Relaxed structures: P63/mmc Mg(0001) on Pm-3m YZn(100)

15 cells of Mg(0001) on 10 of YZn(100), with [25-70] along [013]; the film is strained by +1.1% and −2.7% in the plane and +0.4% along its normal. The learned potential PET-MAD placed the film on the substrate, for up to three pairs of terminations. DFT then relaxed up to 6 Å on each side of the interface, with the rest of the substrate held and the rest of the film rigid, and the same atoms of each slab alone.

The interface (Mg75Y40Zn40), relaxed in r2SCAN+rVV10:
155
Lattice="3.5529 10.6588 0 -10.6588 3.5529 0 0 0 38.4" pbc="T T F"
Y -7.109 3.548 6.943
Y -3.556 3.548 6.943
Y -0.003 3.548 6.943
Y -7.109 7.101 6.943
Y -3.556 7.101 6.943
Y -0.003 7.101 6.943
Y -7.109 10.654 6.943
Y -3.556 10.654 6.943
Y -0.003 10.654 6.943
Y 3.55 10.654 6.943
Zn -5.331 1.776 8.574
Zn -1.778 1.776 8.574
Zn -8.884 5.329 8.574
Zn -5.331 5.329 8.574
Zn -1.778 5.329 8.574
Zn 1.775 5.329 8.574
Zn -5.331 8.882 8.574
Zn -1.778 8.882 8.574
Zn 1.775 8.882 8.574
Zn -5.331 12.435 8.574
Y -0.001 0 10.416
Y -7.106 3.553 10.416
Y -3.554 3.553 10.416
Y -0.001 3.553 10.416
Y -7.106 7.106 10.416
Y -3.554 7.106 10.416
Y -0.001 7.106 10.416
Y -7.106 10.659 10.416
Y -3.554 10.659 10.416
Y -0.001 10.659 10.416
Zn -5.329 1.776 12.174
Zn -1.777 1.776 12.174
Zn -8.882 5.329 12.174
Zn -5.329 5.329 12.174
Zn -1.776 5.329 12.174
Zn 1.777 5.329 12.174
Zn -5.329 8.882 12.174
Zn -1.777 8.882 12.174
Zn 1.776 8.882 12.174
Zn -5.329 12.435 12.174
Y 0 0 13.95
Y -7.106 3.553 13.95
Y -3.553 3.553 13.95
Y 0 3.553 13.95
Y -7.106 7.106 13.95
Y -3.553 7.106 13.95
Y 0 7.106 13.95
Y -7.106 10.659 13.95
Y -3.553 10.659 13.95
Y 0 10.659 13.95
Zn -1.795 1.732 15.641
Zn -8.93 5.293 15.602
Zn -5.282 5.35 15.586
Zn -1.788 5.39 15.641
Zn -8.803 8.981 15.69
Zn -1.887 12.35 15.71
Zn 1.772 8.833 15.783
Zn -1.756 8.925 15.774
Zn -5.255 8.99 15.768
Zn -5.386 12.315 15.802
Y 0.023 3.553 17.196
Y -3.658 3.583 17.269
Y -6.992 7.054 17.253
Y -7.25 3.607 17.36
Y 0.093 6.976 17.634
Y -3.346 7.08 17.65
Y 3.407 10.698 17.604
Y -0.053 10.808 17.594
Y -7.085 10.585 17.877
Y -3.562 10.617 17.885
Zn -8.895 5.556 18.914
Zn -1.765 2.194 18.966
Zn -1.774 4.909 19.005
Zn -5.374 5.268 18.977
Zn -8.802 8.363 19.043
Zn -5.487 2.219 19.102
Zn -5.362 12.725 19.135
Zn -5.364 8.32 19.231
Zn -1.401 8.878 19.228
Zn 1.547 8.948 19.184
Mg -0.013 3.491 20.765
Mg -3.322 3.569 20.825
Mg -7.459 6.801 20.871
Mg -1.699 0.643 21.037
Mg -1.503 6.495 21.043
Mg -6.33 3.886 21.093
Mg -9.297 4.118 21.084
Mg 1.528 6.357 21.078
Mg -3.203 9.068 21.139
Mg -1.205 11.416 21.075
Mg -7.281 12.263 21.119
Mg -4.494 6.459 21.179
Mg -4.159 11.896 21.241
Mg -6.17 9.559 21.308
Mg 0.137 8.884 21.43
Mg -1.524 4.488 23.517
Mg -9.07 7.849 23.523
Mg -0.092 1.697 23.606
Mg -3.169 1.87 23.601
Mg -7.66 5.021 23.639
Mg -6.213 2.149 23.706
Mg -4.578 4.713 23.67
Mg -2.937 7.333 23.706
Mg -6.005 7.595 23.675
Mg 1.826 9.747 23.737
Mg -7.48 10.497 23.747
Mg -5.743 13.071 23.69
Mg 0.114 7.068 23.754
Mg -1.333 9.958 23.766
Mg -4.373 10.211 23.76
Mg -1.736 0.853 26.251
Mg -0.078 3.459 26.251
Mg -3.157 3.696 26.251
Mg -6.236 3.932 26.251
Mg -9.316 4.169 26.251
Mg 1.58 6.064 26.251
Mg -1.499 6.301 26.251
Mg -4.578 6.538 26.251
Mg -7.658 6.775 26.251
Mg 0.159 8.907 26.251
Mg -2.92 9.143 26.251
Mg -6 9.38 26.251
Mg -1.262 11.749 26.251
Mg -4.342 11.986 26.251
Mg -7.421 12.223 26.251
Mg -0.106 1.666 28.856
Mg -3.186 1.903 28.856
Mg -6.265 2.14 28.856
Mg -1.528 4.509 28.856
Mg -4.607 4.745 28.856
Mg -7.686 4.982 28.856
Mg 0.13 7.114 28.856
Mg -2.949 7.351 28.856
Mg -6.028 7.588 28.856
Mg -9.107 7.825 28.856
Mg 1.788 9.72 28.856
Mg -1.291 9.957 28.856
Mg -4.37 10.193 28.856
Mg -7.449 10.43 28.856
Mg -5.791 13.036 28.856
Mg -1.736 0.853 31.481
Mg -0.078 3.459 31.481
Mg -3.158 3.696 31.481
Mg -6.237 3.933 31.481
Mg -9.316 4.169 31.481
Mg 1.58 6.064 31.481
Mg -1.5 6.301 31.481
Mg -4.579 6.538 31.481
Mg -7.658 6.775 31.481
Mg 0.158 8.907 31.481
Mg -2.921 9.143 31.481
Mg -6 9.38 31.481
Mg -1.263 11.749 31.481
Mg -4.342 11.986 31.481
Mg -7.421 12.223 31.481

The strained slab of P63/mmc Mg(0001) alone (Mg75), relaxed in r2SCAN+rVV10:
75
Lattice="3.5529 10.6588 0 -10.6588 3.5529 0 0 0 24" pbc="T T F"
Mg -1.746 0.852 6.776
Mg -0.09 3.457 6.776
Mg -3.168 3.693 6.775
Mg -6.248 3.931 6.773
Mg -9.328 4.167 6.775
Mg 1.568 6.062 6.774
Mg -1.509 6.301 6.777
Mg -4.592 6.538 6.776
Mg -7.669 6.774 6.776
Mg 0.147 8.906 6.775
Mg -2.933 9.141 6.779
Mg -6.012 9.38 6.774
Mg -1.273 11.748 6.774
Mg -4.353 11.985 6.771
Mg -7.432 12.22 6.775
Mg -0.094 1.675 9.4
Mg -3.175 1.914 9.4
Mg -6.253 2.151 9.4
Mg -1.516 4.519 9.398
Mg -4.595 4.756 9.399
Mg -7.675 4.992 9.398
Mg 0.141 7.125 9.4
Mg -2.939 7.362 9.399
Mg -6.016 7.599 9.399
Mg -9.097 7.834 9.4
Mg 1.8 9.729 9.399
Mg -1.28 9.968 9.399
Mg -4.361 10.209 9.399
Mg -7.44 10.439 9.399
Mg -5.777 13.041 9.398
Mg -1.744 0.851 11.998
Mg -0.086 3.457 11.998
Mg -3.166 3.693 11.998
Mg -6.245 3.93 11.998
Mg -9.324 4.167 11.998
Mg 1.572 6.062 11.998
Mg -1.508 6.299 11.998
Mg -4.587 6.536 11.998
Mg -7.666 6.773 11.998
Mg 0.151 8.904 11.998
Mg -2.929 9.141 11.998
Mg -6.008 9.378 11.998
Mg -1.271 11.747 11.998
Mg -4.35 11.984 11.998
Mg -7.429 12.22 11.998
Mg -0.115 1.664 14.603
Mg -3.194 1.901 14.603
Mg -6.273 2.138 14.603
Mg -1.536 4.506 14.603
Mg -4.615 4.743 14.603
Mg -7.694 4.98 14.603
Mg 0.122 7.112 14.603
Mg -2.957 7.349 14.603
Mg -6.036 7.586 14.603
Mg -9.116 7.823 14.603
Mg 1.78 9.717 14.603
Mg -1.299 9.954 14.603
Mg -4.378 10.191 14.603
Mg -7.458 10.428 14.603
Mg -5.8 13.034 14.603
Mg -1.745 0.851 17.229
Mg -0.087 3.457 17.229
Mg -3.166 3.693 17.229
Mg -6.245 3.93 17.229
Mg -9.324 4.167 17.229
Mg 1.571 6.062 17.229
Mg -1.508 6.299 17.229
Mg -4.587 6.536 17.229
Mg -7.666 6.773 17.229
Mg 0.15 8.905 17.229
Mg -2.929 9.141 17.229
Mg -6.008 9.378 17.229
Mg -1.271 11.747 17.229
Mg -4.35 11.984 17.229
Mg -7.43 12.221 17.229

The interface (Mg75Y40Zn40), relaxed in r2SCAN+rVV10:
155
Lattice="3.5529 10.6588 0 -10.6588 3.5529 0 0 0 40.32" pbc="T T F"
Zn -1.776 1.773 7.414
Zn -8.881 5.325 7.414
Zn -5.329 5.325 7.414
Zn -1.776 5.325 7.414
Zn -8.881 8.879 7.414
Zn -5.329 8.879 7.414
Zn -1.776 8.879 7.414
Zn 1.777 8.879 7.414
Zn -5.329 12.431 7.414
Zn -1.776 12.431 7.414
Y -7.108 3.548 9.017
Y -3.555 3.548 9.017
Y -0.002 3.548 9.017
Y -7.108 7.101 9.017
Y -3.555 7.101 9.017
Y -0.002 7.101 9.017
Y -7.108 10.654 9.017
Y -3.555 10.654 9.017
Y -0.002 10.654 9.017
Y 3.551 10.654 9.017
Zn -5.327 1.778 10.808
Zn -1.774 1.778 10.808
Zn -8.88 5.331 10.808
Zn -5.327 5.331 10.808
Zn -1.774 5.331 10.808
Zn -8.88 8.884 10.808
Zn -5.327 8.884 10.808
Zn -1.774 8.884 10.808
Zn 1.779 8.884 10.808
Zn -5.327 12.437 10.808
Y 0 0 12.572
Y -7.106 3.553 12.572
Y -3.553 3.553 12.572
Y 0 3.553 12.572
Y -7.106 7.106 12.572
Y -3.553 7.106 12.572
Y 0 7.106 12.572
Y -7.106 10.659 12.572
Y -3.553 10.659 12.572
Y 0 10.659 12.572
Zn -5.329 1.776 14.348
Zn -1.777 1.776 14.348
Zn -8.882 5.329 14.348
Zn -5.329 5.329 14.348
Zn -1.776 5.329 14.348
Zn 1.777 5.329 14.348
Zn -5.329 8.882 14.348
Zn -1.777 8.882 14.348
Zn 1.776 8.882 14.348
Zn -5.329 12.435 14.348
Y 0.008 0.032 16.102
Y -7.104 3.575 16.115
Y -3.554 3.564 16.132
Y -0.002 3.554 16.14
Y -7.109 7.097 16.133
Y -3.558 7.087 16.113
Y -0.012 7.078 16.1
Y -7.12 10.642 16.087
Y -3.555 10.662 16.084
Y 0.011 10.681 16.09
Zn -1.789 8.901 17.812
Zn 1.771 8.889 17.795
Zn -5.328 12.428 17.815
Zn -5.315 1.797 17.876
Zn -1.782 1.843 17.948
Zn -8.879 8.821 17.941
Zn -5.349 8.868 17.87
Zn -5.336 5.332 17.959
Zn -1.775 5.272 17.964
Zn -8.893 5.391 17.97
Y 0.017 7.176 19.52
Y -0.019 10.629 19.532
Y 3.519 10.599 19.537
Y -7.101 10.699 19.519
Y -3.559 10.661 19.525
Y -7.158 3.501 19.589
Y -3.516 7.162 19.583
Y -3.601 3.555 19.712
Y -7.062 7.117 19.715
Y 0.001 3.565 19.763
Mg -1.728 1.173 22.214
Mg 1.768 5.988 22.169
Mg -5.686 9.333 22.175
Mg -1.348 12.009 22.234
Mg -9.229 4.498 22.328
Mg -1.407 6.227 22.314
Mg -2.591 9.128 22.282
Mg -4.408 12.217 22.337
Mg 0.375 8.988 22.416
Mg -7.36 12.408 22.437
Mg -6.158 4.152 22.593
Mg -4.495 6.583 22.598
Mg -3.1 3.832 22.83
Mg -7.564 6.933 22.834
Mg 0 3.614 22.903
Mg -7.3 10.532 24.941
Mg 0.274 7.213 24.977
Mg -2.796 7.487 25.045
Mg -1.158 10.083 25.008
Mg -4.218 10.323 24.954
Mg -0.003 1.744 25.142
Mg -3.062 1.981 25.123
Mg -6.135 2.256 25.068
Mg 1.908 9.832 25.056
Mg -5.667 13.157 25.053
Mg -1.458 4.675 25.225
Mg -4.545 4.904 25.2
Mg -7.607 5.101 25.167
Mg -5.875 7.752 25.152
Mg -8.997 7.99 25.223
Mg -1.618 0.985 27.689
Mg 0.04 3.59 27.689
Mg -3.04 3.827 27.689
Mg -6.119 4.064 27.689
Mg -9.198 4.301 27.689
Mg 1.698 6.196 27.689
Mg -1.382 6.433 27.689
Mg -4.461 6.669 27.689
Mg -7.54 6.906 27.689
Mg 0.276 9.038 27.689
Mg -2.803 9.275 27.689
Mg -5.882 9.512 27.689
Mg -1.145 11.88 27.689
Mg -4.224 12.117 27.689
Mg -7.303 12.354 27.689
Mg 0.011 1.798 30.294
Mg -3.068 2.035 30.294
Mg -6.147 2.272 30.294
Mg -1.41 4.64 30.294
Mg -4.489 4.877 30.294
Mg -7.569 5.114 30.294
Mg 0.248 7.246 30.294
Mg -2.831 7.483 30.294
Mg -5.91 7.719 30.294
Mg -8.99 7.956 30.294
Mg 1.906 9.851 30.294
Mg -1.173 10.088 30.294
Mg -4.252 10.325 30.294
Mg -7.332 10.562 30.294
Mg -5.674 13.167 30.294
Mg -1.619 0.985 32.919
Mg 0.039 3.59 32.919
Mg -3.04 3.827 32.919
Mg -6.119 4.064 32.919
Mg -9.199 4.301 32.919
Mg 1.697 6.196 32.919
Mg -1.382 6.433 32.919
Mg -4.461 6.67 32.919
Mg -7.54 6.906 32.919
Mg 0.276 9.038 32.919
Mg -2.803 9.275 32.919
Mg -5.882 9.512 32.919
Mg -1.145 11.88 32.919
Mg -4.224 12.117 32.919
Mg -7.304 12.354 32.919
